Relaxed surfaces of TiN (Fm-3m)

Miller indices refer to the conventional cell with roughly a = 4.2 Å. A slab's termination, or an adsorbate's site, needn't be the most stable one. Unless it was free, the lattice is the bulk crystal's, which may come from another functional.

A (100) slab with S added as an adsorbate (N25STi25), relaxed in r2SCAN with the first 30 atoms held:
51
Lattice="2.9928 5.9855 0 -5.9855 2.9928 0 0 0 23.1648" pbc="T T F"
N -1.496 1.496 6.045
N -4.489 4.489 6.045
N -1.496 4.489 6.045
N 1.496 4.489 6.045
N -1.496 7.482 6.045
Ti 0 0 6.214
Ti -2.993 2.993 6.214
Ti 0 2.993 6.214
Ti -2.993 5.986 6.214
Ti 0 5.986 6.214
N 0 0 8.217
Ti -1.496 1.496 8.21
N -2.993 2.993 8.217
N 0 2.993 8.217
Ti -4.489 4.489 8.21
Ti -1.496 4.489 8.21
Ti 1.496 4.489 8.21
N -2.993 5.986 8.217
N 0 5.986 8.217
Ti -1.496 7.482 8.21
Ti 0 0 10.332
N -1.496 1.496 10.332
Ti -2.993 2.993 10.332
Ti 0 2.993 10.332
N -4.489 4.489 10.332
N -1.496 4.489 10.332
N 1.496 4.489 10.332
Ti -2.993 5.986 10.332
Ti 0 5.986 10.332
N -1.496 7.482 10.332
N 0 0 12.419
Ti -1.473 1.459 12.459
N -2.983 2.992 12.461
N 0.001 3.003 12.461
Ti -4.527 4.465 12.459
Ti -1.496 4.489 12.457
Ti 1.534 4.513 12.459
N -2.994 5.976 12.461
N -0.01 5.987 12.461
Ti -1.52 7.519 12.459
Ti -3.027 3.003 14.465
Ti -0.01 2.959 14.465
Ti -2.983 6.019 14.465
Ti 0.034 5.976 14.465
N -1.504 1.502 14.567
N -4.483 4.497 14.567
N -1.496 4.489 14.593
N 1.49 4.481 14.567
N -1.489 7.476 14.567
Ti 0 0 15.057
S 0 0 17.167

A (100) slab with S added as an adsorbate (N25STi25), relaxed in r2SCAN with the first 30 atoms held:
51
Lattice="2.9928 5.9855 0 -5.9855 2.9928 0 0 0 23.1648" pbc="T T F"
N -1.496 1.496 6.045
N -4.489 4.489 6.045
N -1.496 4.489 6.045
N 1.496 4.489 6.045
N -1.496 7.482 6.045
Ti 0 0 6.214
Ti -2.993 2.993 6.214
Ti 0 2.993 6.214
Ti -2.993 5.986 6.214
Ti 0 5.986 6.214
N 0 0 8.217
Ti -1.496 1.496 8.21
N -2.993 2.993 8.217
N 0 2.993 8.217
Ti -4.489 4.489 8.21
Ti -1.496 4.489 8.21
Ti 1.496 4.489 8.21
N -2.993 5.986 8.217
N 0 5.986 8.217
Ti -1.496 7.482 8.21
Ti 0 0 10.332
N -1.496 1.496 10.332
Ti -2.993 2.993 10.332
Ti 0 2.993 10.332
N -4.489 4.489 10.332
N -1.496 4.489 10.332
N 1.496 4.489 10.332
Ti -2.993 5.986 10.332
Ti 0 5.986 10.332
N -1.496 7.482 10.332
Ti -1.454 1.472 12.447
N -2.993 2.993 12.437
Ti -4.532 4.514 12.447
N -0.001 2.995 12.497
Ti -1.477 4.455 12.453
Ti 1.496 4.489 12.471
N -2.983 5.985 12.455
N -0.009 5.986 12.455
Ti -1.516 7.516 12.453
N -2.992 8.976 12.497
N -1.609 1.491 14.444
Ti -2.993 2.993 14.438
N -4.376 4.495 14.444
Ti -2.988 6.012 14.455
Ti -0.005 5.959 14.455
N -1.484 4.475 14.61
N 1.496 4.489 14.633
N -1.508 7.496 14.61
Ti 0.002 0.064 14.72
Ti -0.002 2.929 14.72
S 0 1.496 16.668
